Relaxed surfaces of PtSnPd4P (P4/mmm)

Miller indices refer to the conventional cell with roughly a = 4.0 Å, c = 6.9 Å. A slab's termination, or an adsorbate's site, needn't be the most stable one. Unless it was free, the lattice is the bulk crystal's, which may come from another functional.

A (112) slab (4 P, 16 Pd, 4 Pt and 4 Sn atoms), relaxed in PBE:
28
Lattice="5.6374 0 0 0 9.0458 0 0 0 21.3438" pbc="T T F"
Pd 1.416 2.999 7.217
Pd 4.221 2.999 7.217
Sn 2.819 5.496 7.303
P 2.819 1.012 7.402
Pt 0 5.511 7.419
Pd 1.43 8.059 7.617
Pd 4.207 8.059 7.617
Pd 1.413 1.218 9.352
Pd 4.225 1.218 9.352
Sn 0 3.771 9.512
P 0 8.286 9.522
Pt 2.819 3.753 9.629
Pd 1.427 6.308 9.809
Pd 4.211 6.308 9.809
Pd 1.392 8.534 11.535
Pd 4.245 8.534 11.535
Pt 0 2.042 11.715
Sn 2.819 2.024 11.832
P 2.819 6.555 11.822
Pd 1.406 4.577 11.992
Pd 4.231 4.577 11.992
Pd 1.389 6.782 13.726
Pd 4.249 6.782 13.726
Pt 2.819 0.284 13.925
P 0 4.784 13.941
Sn 0 0.3 14.041
Pd 1.402 2.796 14.127
Pd 4.235 2.796 14.127

A (112) slab with C added as an adsorbate (1 C, 4 P, 16 Pd, 4 Pt and 4 Sn atoms), relaxed in PBE with the first 14 atoms held:
29
Lattice="5.6374 0 0 0 9.0458 0 0 0 21.3438" pbc="T T F"
Pd 1.416 2.999 5.967
Pd 4.221 2.999 5.967
Sn 2.819 5.496 6.053
P 2.819 1.012 6.152
Pt 0 5.511 6.169
Pd 1.43 8.059 6.367
Pd 4.207 8.059 6.367
Pd 1.413 1.218 8.102
Pd 4.225 1.218 8.102
Sn 0 3.771 8.262
P 0 8.286 8.272
Pt 2.819 3.753 8.379
Pd 1.427 6.308 8.559
Pd 4.211 6.308 8.559
Pd 1.414 8.531 10.282
Pd 4.224 8.531 10.282
Pt 0 2.021 10.542
Sn 2.819 1.982 10.48
P 2.819 6.503 10.555
Pd 1.401 4.535 10.783
Pd 4.236 4.535 10.783
Pd 1.407 6.753 12.497
Pd 4.231 6.753 12.497
Sn 0 0.083 12.69
P 0 4.812 12.745
Pt 2.819 0.241 12.908
Pd 1.377 2.729 12.98
Pd 4.26 2.729 12.98
C 2.819 1.861 13.915

A (112) slab with C added as an adsorbate (1 C, 4 P, 16 Pd, 4 Pt and 4 Sn atoms), relaxed in PBE with the first 14 atoms held:
29
Lattice="5.6374 0 0 0 9.0458 0 0 0 21.3438" pbc="T T F"
Pd 1.416 2.999 5.967
Pd 4.221 2.999 5.967
Sn 2.819 5.496 6.053
P 2.819 1.012 6.152
Pt 0 5.511 6.169
Pd 1.43 8.059 6.367
Pd 4.207 8.059 6.367
Pd 1.413 1.218 8.102
Pd 4.225 1.218 8.102
Sn 0 3.771 8.262
P 0 8.286 8.272
Pt 2.819 3.753 8.379
Pd 1.427 6.308 8.559
Pd 4.211 6.308 8.559
Pd 4.314 8.51 10.285
Pd 1.46 8.554 10.264
Pt 0.059 2.053 10.48
P 2.821 6.567 10.515
Sn 2.869 1.995 10.564
Pd 4.264 4.547 10.73
Pd 1.444 4.57 10.813
Pd 4.266 6.687 12.468
Pd 1.468 6.891 12.515
Pt 2.972 0.214 12.683
C 4.879 4.71 12.696
Sn 0.047 0.208 12.784
Pd 4.283 2.767 12.882
Pd 1.497 2.526 12.97
P 0.873 4.745 13.251

A (112) slab with CH3 added as an adsorbate (1 C, 3 H, 4 P, 16 Pd, 4 Pt and 4 Sn atoms), relaxed in PBE with the first 14 atoms held:
32
Lattice="5.6374 0 0 0 9.0458 0 0 0 21.3438" pbc="T T F"
Pd 1.416 2.999 5.967
Pd 4.221 2.999 5.967
Sn 2.819 5.496 6.053
P 2.819 1.012 6.152
Pt 0 5.511 6.169
Pd 1.43 8.059 6.367
Pd 4.207 8.059 6.367
Pd 1.413 1.218 8.102
Pd 4.225 1.218 8.102
Sn 0 3.771 8.262
P 0 8.286 8.272
Pt 2.819 3.753 8.379
Pd 1.427 6.308 8.559
Pd 4.211 6.308 8.559
Pd 1.419 8.543 10.303
Pd 4.218 8.543 10.303
Pt 0 2.032 10.457
Sn 2.819 1.977 10.594
P 2.819 6.542 10.567
Pd 1.408 4.557 10.729
Pd 4.229 4.557 10.729
Pd 1.389 6.747 12.468
Pd 4.249 6.747 12.468
Sn 0 0.229 12.685
P 0 4.766 12.684
Pt 2.819 0.253 12.895
Pd 1.393 2.78 12.859
Pd 4.244 2.78 12.859
C 2.819 0.674 14.951
H 1.928 1.217 15.288
H 3.709 1.217 15.288
H 2.819 8.711 15.39

A (112) slab with CH3 added as an adsorbate (1 C, 3 H, 4 P, 16 Pd, 4 Pt and 4 Sn atoms), relaxed in PBE with the first 14 atoms held:
32
Lattice="5.6374 0 0 0 9.0458 0 0 0 21.3438" pbc="T T F"
Pd 1.416 2.999 5.967
Pd 4.221 2.999 5.967
Sn 2.819 5.496 6.053
P 2.819 1.012 6.152
Pt 0 5.511 6.169
Pd 1.43 8.059 6.367
Pd 4.207 8.059 6.367
Pd 1.413 1.218 8.102
Pd 4.225 1.218 8.102
Sn 0 3.771 8.262
P 0 8.286 8.272
Pt 2.819 3.753 8.379
Pd 1.427 6.308 8.559
Pd 4.211 6.308 8.559
Pd 1.401 8.532 10.268
Pd 4.245 8.534 10.272
Pt 0.011 2.046 10.536
Sn 2.824 2.015 10.561
P 2.823 6.54 10.553
Pd 1.406 4.557 10.742
Pd 4.238 4.56 10.746
Pd 1.396 6.778 12.452
Pd 4.257 6.779 12.455
Pt 2.826 0.261 12.644
Sn 0.013 0.249 12.746
P 0.015 4.79 12.677
Pd 1.447 2.767 12.947
Pd 4.234 2.776 12.919
C 2.656 3.118 14.712
H 2.502 4.182 14.909
H 3.714 2.862 14.967
H 2.057 2.484 15.379
